Relaxed structures from a DFT study of Cd on Ru's site at the top of the slip by 1/3[1-100] on (0001) in Ru (P63/mmc)

They can include metastable forms and reference structures, such as a clean host or a free molecule. Learned potentials proposed many of the starting structures, and made any amorphous part.

A guest at one site (CdRu119), relaxed in r2SCAN with the slip held:
120
Lattice="8.1128 -4.6839 0 0 9.3679 0 0 0.8743 21.4274" pbc="T T T"
Ru 5.41 -1.563 0.983
Ru 1.352 0.779 0.992
Ru 4.057 0.779 0.992
Ru 6.762 0.78 0.986
Ru 0 3.122 0.996
Ru 2.704 3.125 0.981
Ru 5.408 3.122 0.996
Ru 8.112 3.121 0.983
Ru 1.351 5.467 0.987
Ru 4.058 5.467 0.987
Ru 6.76 5.464 0.986
Ru 2.704 7.808 0.994
Ru 8.11 -3.122 3.118
Ru 4.058 -0.784 3.123
Ru 6.769 -0.786 3.139
Ru 2.704 1.564 3.138
Ru 5.411 1.562 3.118
Ru 8.11 1.563 3.129
Ru 1.347 3.906 3.118
Ru 4.062 3.906 3.118
Ru 6.753 3.898 3.139
Ru 5.411 6.247 3.129
Ru 2.704 6.252 3.13
Ru 1.351 8.584 3.123
Ru 5.412 -1.56 5.238
Ru 1.339 0.769 5.212
Ru 4.07 0.769 5.212
Ru 6.76 0.775 5.241
Ru 8.109 3.124 5.238
Ru 2.704 3.156 5.194
Ru 1.349 5.466 5.237
Ru 4.059 5.466 5.237
Ru 6.761 5.459 5.241
Ru 0.021 3.115 5.271
Ru 5.388 3.115 5.271
Ru 2.704 7.819 5.25
Ru 8.105 1.568 7.325
Ru 2.704 6.248 7.323
Ru 5.416 6.252 7.325
Ru 8.022 -3.136 7.36
Ru 4.092 -0.855 7.391
Ru 6.762 -0.788 7.359
Ru 5.499 1.548 7.36
Ru 6.759 3.896 7.359
Ru 1.306 3.988 7.393
Ru 4.103 3.988 7.393
Ru 1.317 8.513 7.391
Cd 2.704 1.564 7.456
Ru 2.704 3.957 9.647
Ru 1.362 6.348 9.649
Ru 4.047 6.348 9.649
Ru 6.764 -3.024 9.677
Ru 2.704 -0.687 9.681
Ru 5.407 -0.676 9.68
Ru 8.103 -0.701 9.677
Ru 1.289 1.664 9.745
Ru 4.12 1.664 9.745
Ru 6.757 1.66 9.677
Ru 5.418 3.983 9.677
Ru 0.001 8.692 9.68
Ru 5.402 -2.251 11.775
Ru 8.104 -2.243 11.784
Ru 1.351 0.086 11.792
Ru 4.058 0.086 11.792
Ru 6.764 0.094 11.785
Ru 2.704 2.438 11.779
Ru 5.417 2.441 11.784
Ru 1.356 4.779 11.766
Ru 4.052 4.779 11.766
Ru 6.758 4.778 11.785
Ru 0.007 7.117 11.775
Ru 2.704 7.12 11.761
Ru 6.757 -3.028 13.896
Ru 2.704 -0.691 13.899
Ru 5.41 -0.689 13.892
Ru 1.354 1.654 13.902
Ru 4.055 1.654 13.902
Ru 6.764 1.656 13.896
Ru 0.004 4.001 13.896
Ru 2.704 3.998 13.885
Ru 5.404 4.001 13.896
Ru 8.112 3.995 13.892
Ru 1.354 6.339 13.892
Ru 4.054 6.339 13.892
Ru 5.407 -2.249 16.037
Ru 8.111 -2.247 16.032
Ru 1.352 0.093 16.039
Ru 4.057 0.093 16.039
Ru 6.761 0.092 16.038
Ru 2.704 2.437 16.041
Ru 5.41 2.437 16.032
Ru 1.352 4.777 16.039
Ru 4.057 4.777 16.039
Ru 6.76 4.776 16.038
Ru 0.001 7.119 16.037
Ru 2.704 7.12 16.035
Ru 6.762 -3.029 18.166
Ru 2.704 -0.687 18.167
Ru 5.409 -0.687 18.165
Ru 1.352 1.655 18.164
Ru 4.056 1.655 18.164
Ru 6.76 1.655 18.166
Ru 0.001 3.997 18.168
Ru 2.704 3.999 18.155
Ru 5.407 3.997 18.168
Ru 1.351 6.339 18.166
Ru 4.058 6.339 18.166
Ru 0 8.681 18.165
Ru 5.409 -2.248 20.285
Ru 1.353 0.094 20.283
Ru 4.056 0.094 20.283
Ru 6.763 0.093 20.286
Ru 0.002 2.437 20.279
Ru 2.704 2.437 20.3
Ru 5.406 2.437 20.279
Ru 1.353 4.775 20.284
Ru 4.056 4.775 20.284
Ru 6.758 4.777 20.286
Ru 0 7.12 20.285
Ru 2.704 7.122 20.28

A guest at one site (CdRu119), relaxed in r2SCAN with the slip held:
120
Lattice="8.1128 -4.6839 0 0 9.3679 0 0 0.8743 21.4274" pbc="T T T"
Ru 5.404 -1.559 0.989
Ru 8.11 -1.551 0.977
Ru 1.352 0.78 0.999
Ru 4.064 0.778 0.976
Ru 6.759 0.781 0.982
Ru 2.707 3.132 0.977
Ru 5.413 3.125 0.989
Ru 8.105 3.116 0.976
Ru 1.352 5.46 0.993
Ru 4.058 5.464 0.982
Ru 6.753 5.462 0.976
Ru 2.712 7.8 0.976
Ru 8.094 -3.115 3.067
Ru 4.051 -0.776 3.137
Ru 6.755 -0.775 3.123
Ru 2.724 1.569 3.067
Ru 5.409 1.562 3.127
Ru 8.109 1.557 3.121
Ru 1.352 3.894 3.135
Ru 4.062 3.908 3.123
Ru 6.766 3.908 3.137
Ru 2.708 6.241 3.121
Ru 5.408 6.246 3.127
Ru 1.352 8.568 3.07
Ru 1.352 5.464 5.237
Ru 5.41 -1.562 5.252
Ru 8.088 -1.523 5.253
Cd 1.352 0.784 5.329
Ru 4.091 0.778 5.267
Ru 6.756 0.785 5.254
Ru 5.407 3.122 5.252
Ru 8.096 3.082 5.25
Ru 2.729 3.161 5.253
Ru 4.061 5.469 5.254
Ru 6.726 5.462 5.267
Ru 2.721 7.766 5.25
Ru 4.04 -0.792 7.35
Ru 1.352 3.907 7.324
Ru 6.777 3.892 7.35
Ru 0.021 6.227 7.346
Ru 2.683 6.227 7.346
Ru 6.751 -0.759 7.355
Ru 5.399 1.569 7.37
Ru 4.066 3.925 7.355
Ru 5.418 6.253 7.37
Ru 8.019 -3.067 7.486
Ru 2.798 1.616 7.486
Ru 1.352 8.472 7.519
Ru 6.746 -3.029 9.696
Ru 2.744 -0.68 9.703
Ru 5.393 -0.686 9.667
Ru 1.352 1.609 9.659
Ru 4.071 1.655 9.696
Ru 6.77 1.651 9.667
Ru 0.019 3.995 9.658
Ru 2.686 3.995 9.658
Ru 5.425 3.998 9.667
Ru 8.073 4.004 9.703
Ru 4.047 6.335 9.667
Ru 1.352 6.381 9.654
Ru 5.398 -2.246 11.783
Ru 1.352 0.092 11.785
Ru 4.065 0.1 11.791
Ru 6.767 0.088 11.763
Ru 0.005 2.437 11.777
Ru 2.699 2.437 11.777
Ru 5.419 2.438 11.783
Ru 8.109 2.432 11.779
Ru 1.352 4.778 11.761
Ru 4.05 4.772 11.763
Ru 6.752 4.784 11.791
Ru 2.708 7.116 11.779
Ru 6.762 -3.026 13.893
Ru 2.706 -0.688 13.898
Ru 5.412 -0.684 13.893
Ru 1.352 1.653 13.897
Ru 4.056 1.658 13.893
Ru 6.761 1.65 13.891
Ru 0.003 4 13.89
Ru 2.702 4 13.89
Ru 5.405 4 13.893
Ru 8.111 3.996 13.898
Ru 1.352 6.336 13.889
Ru 4.056 6.334 13.891
Ru 5.408 -2.249 16.034
Ru 1.352 0.092 16.032
Ru 4.057 0.094 16.034
Ru 6.762 0.093 16.032
Ru -0.001 2.436 16.03
Ru 2.705 2.436 16.03
Ru 5.409 2.435 16.034
Ru 1.352 4.779 16.032
Ru 4.056 4.777 16.032
Ru 6.76 4.778 16.034
Ru -0.001 7.12 16.033
Ru 2.705 7.12 16.033
Ru 6.765 -3.029 18.158
Ru 2.704 -0.686 18.158
Ru 5.406 -0.685 18.163
Ru 1.352 1.655 18.168
Ru 4.053 1.655 18.158
Ru 6.76 1.655 18.164
Ru 0.001 3.996 18.156
Ru 2.704 3.996 18.156
Ru 5.411 3.999 18.163
Ru 1.352 6.337 18.16
Ru 4.057 6.339 18.164
Ru 0 8.682 18.158
Ru 5.409 -2.249 20.279
Ru 1.352 0.092 20.287
Ru 4.055 0.096 20.288
Ru 6.762 0.094 20.278
Ru 0 2.436 20.285
Ru 2.704 2.436 20.285
Ru 5.409 2.435 20.279
Ru 1.352 4.776 20.289
Ru 4.056 4.778 20.278
Ru 6.762 4.78 20.288
Ru 0 7.119 20.278
Ru 2.705 7.119 20.278

A guest at one site (CdRu119), relaxed in r2SCAN with the slip held:
120
Lattice="8.1128 -4.6839 0 0 9.3679 0 0 0.8743 21.4274" pbc="T T T"
Ru 1.323 0.764 0.914
Ru 4.086 0.764 0.914
Ru 2.704 3.157 0.919
Ru 5.413 -1.562 0.984
Ru 6.763 0.778 0.981
Ru 0.005 3.118 0.996
Ru 5.403 3.118 0.996
Ru 8.109 3.122 0.984
Ru 1.353 5.469 0.982
Ru 4.056 5.469 0.982
Ru 6.759 5.462 0.981
Ru 2.704 7.812 0.995
Ru 8.059 -3.121 3.141
Ru 4.083 -0.825 3.141
Ru 6.76 -0.78 3.142
Cd 2.704 1.558 3.115
Ru 5.462 1.563 3.141
Ru 1.325 3.949 3.139
Ru 4.084 3.949 3.139
Ru 6.761 3.903 3.142
Ru -0.001 6.244 3.14
Ru 2.704 6.246 3.138
Ru 5.409 6.244 3.14
Ru 1.326 8.542 3.141
Ru 5.415 -1.566 5.27
Ru 1.337 0.769 5.336
Ru 4.071 0.769 5.336
Ru 6.765 0.776 5.272
Ru 0.007 3.121 5.26
Ru 2.704 3.14 5.328
Ru 5.401 3.121 5.26
Ru 8.106 3.118 5.27
Ru 1.354 5.474 5.266
Ru 4.055 5.474 5.266
Ru 6.756 5.46 5.272
Ru 2.704 7.814 5.255
Ru 8.099 -3.119 7.383
Ru 4.068 -0.795 7.387
Ru 6.758 -0.788 7.363
Ru 2.704 1.569 7.376
Ru 5.423 1.565 7.383
Ru 8.109 1.554 7.369
Ru 1.353 3.922 7.38
Ru 4.056 3.922 7.38
Ru 6.763 3.896 7.363
Ru 5.412 6.238 7.369
Ru 2.704 6.252 7.358
Ru 1.34 8.573 7.387
Ru 6.751 -3.025 9.682
Ru 2.704 -0.69 9.672
Ru 5.412 -0.677 9.673
Ru 8.109 -0.695 9.675
Ru 1.353 1.652 9.678
Ru 4.056 1.652 9.678
Ru 6.77 1.659 9.682
Ru 2.704 3.988 9.666
Ru 5.412 3.989 9.675
Ru 8.109 4.007 9.673
Ru 1.348 6.342 9.667
Ru 4.06 6.342 9.667
Ru 5.407 -2.246 11.773
Ru 1.353 0.093 11.777
Ru 4.055 0.093 11.777
Ru 6.764 0.094 11.777
Ru 0.001 2.434 11.776
Ru 2.704 2.436 11.778
Ru 5.408 2.434 11.776
Ru 1.352 4.777 11.77
Ru 4.056 4.777 11.77
Ru 6.758 4.778 11.777
Ru 0.002 7.122 11.773
Ru 2.704 7.119 11.772
Ru 6.76 -3.028 13.888
Ru 2.704 -0.689 13.889
Ru 5.409 -0.687 13.888
Ru 1.352 1.654 13.887
Ru 4.056 1.654 13.887
Ru 6.762 1.656 13.888
Ru 0.002 3.997 13.888
Ru 2.704 3.999 13.882
Ru 5.407 3.997 13.888
Ru 1.352 6.338 13.887
Ru 4.056 6.338 13.887
Ru 0 8.681 13.888
Ru 5.409 -2.248 16.029
Ru 1.352 0.094 16.026
Ru 4.056 0.094 16.026
Ru 6.763 0.093 16.03
Ru 0.002 2.436 16.024
Ru 2.704 2.435 16.039
Ru 5.407 2.436 16.024
Ru 1.353 4.777 16.024
Ru 4.056 4.777 16.024
Ru 6.759 4.777 16.03
Ru 0 7.119 16.029
Ru 2.704 7.121 16.028
Ru 6.76 -3.029 18.157
Ru 2.704 -0.686 18.161
Ru 5.409 -0.687 18.157
Ru 1.35 1.653 18.159
Ru 4.058 1.653 18.159
Ru 6.762 1.655 18.157
Ru 0.001 3.997 18.162
Ru 2.704 3.999 18.156
Ru 5.407 3.997 18.162
Ru 8.112 3.997 18.157
Ru 1.352 6.34 18.157
Ru 4.057 6.34 18.157
Ru 5.408 -2.248 20.278
Ru 8.103 -2.245 20.27
Ru 1.351 0.083 20.272
Ru 4.058 0.083 20.272
Ru 6.765 0.091 20.285
Ru 2.704 2.437 20.289
Ru 5.418 2.439 20.27
Ru 1.344 4.784 20.271
Ru 4.065 4.784 20.271
Ru 6.756 4.775 20.285
Ru 0 7.12 20.278
Ru 2.704 7.124 20.283

A guest at one site (CdRu119), relaxed in r2SCAN with the slip held:
120
Lattice="8.1128 -4.6839 0 0 9.3679 0 0 0.8743 21.4274" pbc="T T T"
Ru 5.409 -1.562 0.994
Ru 8.088 -1.511 0.993
Cd 1.352 0.78 1
Ru 4.114 0.778 0.994
Ru 6.761 0.781 0.994
Ru 5.408 3.122 0.994
Ru 8.083 3.075 0.994
Ru 2.729 3.173 0.993
Ru 1.352 5.466 0.995
Ru 4.056 5.465 0.994
Ru 6.703 5.462 0.994
Ru 2.734 7.759 0.994
Ru 4.048 -0.775 3.142
Ru 1.352 3.897 3.142
Ru 6.77 3.909 3.142
Ru 8.088 -3.108 3.212
Ru 6.756 -0.78 3.151
Ru 2.729 1.576 3.212
Ru 5.412 1.563 3.152
Ru 4.061 3.904 3.151
Ru -0.001 6.242 3.154
Ru 2.705 6.242 3.154
Ru 5.405 6.247 3.152
Ru 1.352 8.555 3.213
Ru 5.405 -1.558 5.261
Ru 8.11 -1.55 5.273
Ru 1.352 0.78 5.27
Ru 4.062 0.777 5.278
Ru 6.76 0.779 5.268
Ru 2.707 3.134 5.273
Ru 5.412 3.126 5.261
Ru 8.105 3.115 5.28
Ru 1.352 5.462 5.259
Ru 4.057 5.463 5.268
Ru 6.755 5.461 5.278
Ru 2.712 7.799 5.28
Ru 8.109 -3.114 7.374
Ru 4.05 -0.777 7.368
Ru 6.758 -0.782 7.37
Ru 2.708 1.57 7.374
Ru 5.411 1.56 7.369
Ru 1.352 3.9 7.358
Ru 4.059 3.902 7.37
Ru 6.767 3.907 7.368
Ru 0.001 6.238 7.374
Ru 2.703 6.238 7.374
Ru 5.406 6.244 7.369
Ru 1.352 8.586 7.375
Ru 6.758 -3.03 9.669
Ru 2.704 -0.686 9.674
Ru 5.409 -0.687 9.668
Ru 1.352 1.646 9.673
Ru 4.059 1.654 9.669
Ru 6.761 1.658 9.671
Ru 0 3.997 9.666
Ru 2.704 3.997 9.666
Ru 5.408 3.997 9.668
Ru 1.352 6.344 9.668
Ru 4.056 6.342 9.671
Ru 0 8.682 9.674
Ru 5.409 -2.248 11.769
Ru 1.352 0.094 11.77
Ru 4.057 0.093 11.77
Ru 6.762 0.093 11.767
Ru 0.001 2.436 11.765
Ru 2.704 2.436 11.765
Ru 5.408 2.436 11.769
Ru 1.352 4.777 11.767
Ru 4.055 4.777 11.767
Ru 6.76 4.777 11.77
Ru 0 7.119 11.771
Ru 2.704 7.119 11.771
Ru 6.763 -3.03 13.879
Ru 2.705 -0.687 13.881
Ru 5.407 -0.686 13.882
Ru 1.352 1.656 13.896
Ru 4.054 1.654 13.879
Ru 6.76 1.655 13.883
Ru 0.002 3.996 13.879
Ru 2.702 3.996 13.879
Ru 5.41 3.998 13.882
Ru 1.352 6.337 13.882
Ru 4.057 6.339 13.883
Ru -0.001 8.681 13.881
Ru 5.407 -2.249 16.023
Ru 8.111 -2.247 16.026
Ru 1.352 0.09 16.024
Ru 4.055 0.095 16.032
Ru 6.76 0.094 16.023
Ru 2.706 2.437 16.026
Ru 5.41 2.435 16.023
Ru 1.352 4.778 16.03
Ru 4.058 4.778 16.023
Ru 6.762 4.779 16.032
Ru 0 7.118 16.024
Ru 2.705 7.118 16.024
Ru 6.752 -3.033 18.146
Ru 2.713 -0.694 18.148
Ru 8.111 -0.676 18.146
Ru 4.065 1.651 18.146
Ru 2.706 4.007 18.146
Ru 8.104 3.99 18.148
Ru 5.405 -0.685 18.163
Ru 1.352 1.655 18.162
Ru 6.761 1.655 18.157
Ru 5.412 3.999 18.163
Ru 1.352 6.336 18.163
Ru 4.056 6.339 18.157
Ru 8.087 -2.233 20.217
Ru 1.352 0.064 20.217
Ru 2.73 2.451 20.217
Ru 5.406 -2.246 20.276
Ru 4.049 0.098 20.292
Ru 6.756 0.095 20.275
Ru 5.411 2.438 20.276
Ru 1.352 4.77 20.288
Ru 4.061 4.779 20.275
Ru 6.768 4.782 20.292
Ru 0.001 7.115 20.276
Ru 2.703 7.115 20.276

A guest at one site (CdRu119), relaxed in r2SCAN with the slip held:
120
Lattice="8.1128 -4.6839 0 0 9.3679 0 0 0.8743 21.4274" pbc="T T T"
Ru 5.405 -1.558 0.997
Ru 8.11 -1.55 1.013
Ru 1.352 0.78 0.994
Ru 4.066 0.777 1.015
Ru 6.76 0.78 1.004
Ru 2.707 3.134 1.013
Ru 5.412 3.126 0.997
Ru 8.104 3.115 1.014
Ru 1.352 5.46 0.997
Ru 4.057 5.464 1.004
Ru 6.751 5.461 1.015
Ru 2.713 7.799 1.014
Ru 4.054 -0.781 3.142
Ru 6.76 -0.779 3.149
Ru -0.001 1.563 3.145
Ru 2.705 1.563 3.145
Ru 8.112 1.56 3.149
Ru 1.352 3.903 3.141
Ru 4.057 3.905 3.149
Ru 6.763 3.903 3.142
Ru 2.705 6.244 3.149
Ru 1.352 8.585 3.147
Ru 5.409 1.56 3.151
Ru 5.408 6.244 3.151
Ru 5.407 -1.56 5.261
Ru 8.112 -1.562 5.263
Ru 1.352 0.783 5.256
Ru 4.053 0.778 5.268
Ru 6.76 0.783 5.262
Ru 2.705 3.122 5.263
Ru 5.41 3.124 5.261
Ru 1.352 5.463 5.263
Ru 4.057 5.467 5.262
Ru 6.764 5.462 5.268
Ru 0.003 7.806 5.268
Ru 2.702 7.806 5.268
Ru 8.102 -3.117 7.367
Ru 4.057 -0.786 7.362
Ru 6.761 -0.778 7.361
Ru 2.715 1.567 7.367
Ru 5.401 1.56 7.363
Ru 1.352 3.901 7.357
Ru 4.056 3.906 7.361
Ru 6.76 3.898 7.362
Ru 0.006 6.241 7.364
Ru 2.698 6.241 7.364
Ru 5.416 6.244 7.363
Ru 1.352 8.596 7.373
Ru 6.76 -3.03 9.658
Ru 2.706 -0.686 9.658
Ru 5.405 -0.682 9.662
Ru 1.352 1.645 9.668
Ru 4.058 1.654 9.658
Ru 6.76 1.655 9.663
Ru 0.002 3.995 9.653
Ru 2.702 3.995 9.653
Ru 5.413 4.002 9.662
Ru 8.111 3.998 9.658
Ru 1.352 6.341 9.662
Ru 4.057 6.339 9.663
Ru 5.407 -2.247 11.761
Ru 1.352 0.089 11.766
Ru 4.057 0.095 11.766
Ru 6.761 0.093 11.759
Ru 0 2.436 11.762
Ru 2.704 2.436 11.762
Ru 5.41 2.437 11.761
Ru 1.352 4.78 11.762
Ru 4.056 4.777 11.759
Ru 6.76 4.779 11.766
Ru 0 7.119 11.762
Ru 2.705 7.119 11.762
Ru 6.751 -3.032 13.868
Ru 2.715 -0.694 13.871
Ru 5.405 -0.683 13.884
Ru 8.112 -0.676 13.867
Ru 1.352 1.654 13.889
Ru 4.066 1.652 13.868
Ru 6.76 1.653 13.876
Ru 2.705 4.008 13.867
Ru 5.412 4.001 13.884
Ru 8.102 3.99 13.871
Ru 1.352 6.333 13.885
Ru 4.057 6.337 13.876
Ru 5.407 -2.246 16.021
Ru 8.083 -2.232 15.951
Ru 1.352 0.059 15.953
Ru 4.051 0.098 16.035
Ru 6.757 0.095 16.024
Ru 5.41 2.438 16.021
Ru 2.734 2.452 15.951
Ru 1.352 4.773 16.034
Ru 4.06 4.779 16.024
Ru 6.766 4.782 16.035
Ru 0 7.116 16.022
Ru 2.704 7.116 16.022
Ru 6.71 -3.031 18.165
Ru 2.73 -0.73 18.167
Ru 5.409 -0.688 18.167
Ru 8.09 -0.643 18.164
Cd 1.352 1.655 18.155
Ru 4.107 1.653 18.165
Ru 6.761 1.655 18.166
Ru 2.727 4.041 18.164
Ru 5.408 3.996 18.167
Ru 8.087 3.954 18.167
Ru 1.352 6.341 18.167
Ru 4.056 6.339 18.166
Ru 5.405 -2.246 20.302
Ru 4.05 0.098 20.288
Ru 6.757 0.097 20.3
Ru 5.412 2.438 20.302
Ru 1.352 4.77 20.287
Ru 4.06 4.781 20.3
Ru 6.767 4.782 20.288
Ru 0 7.113 20.301
Ru 2.705 7.113 20.301
Ru 8.088 -2.234 20.366
Ru 1.352 0.066 20.365
Ru 2.729 2.45 20.366
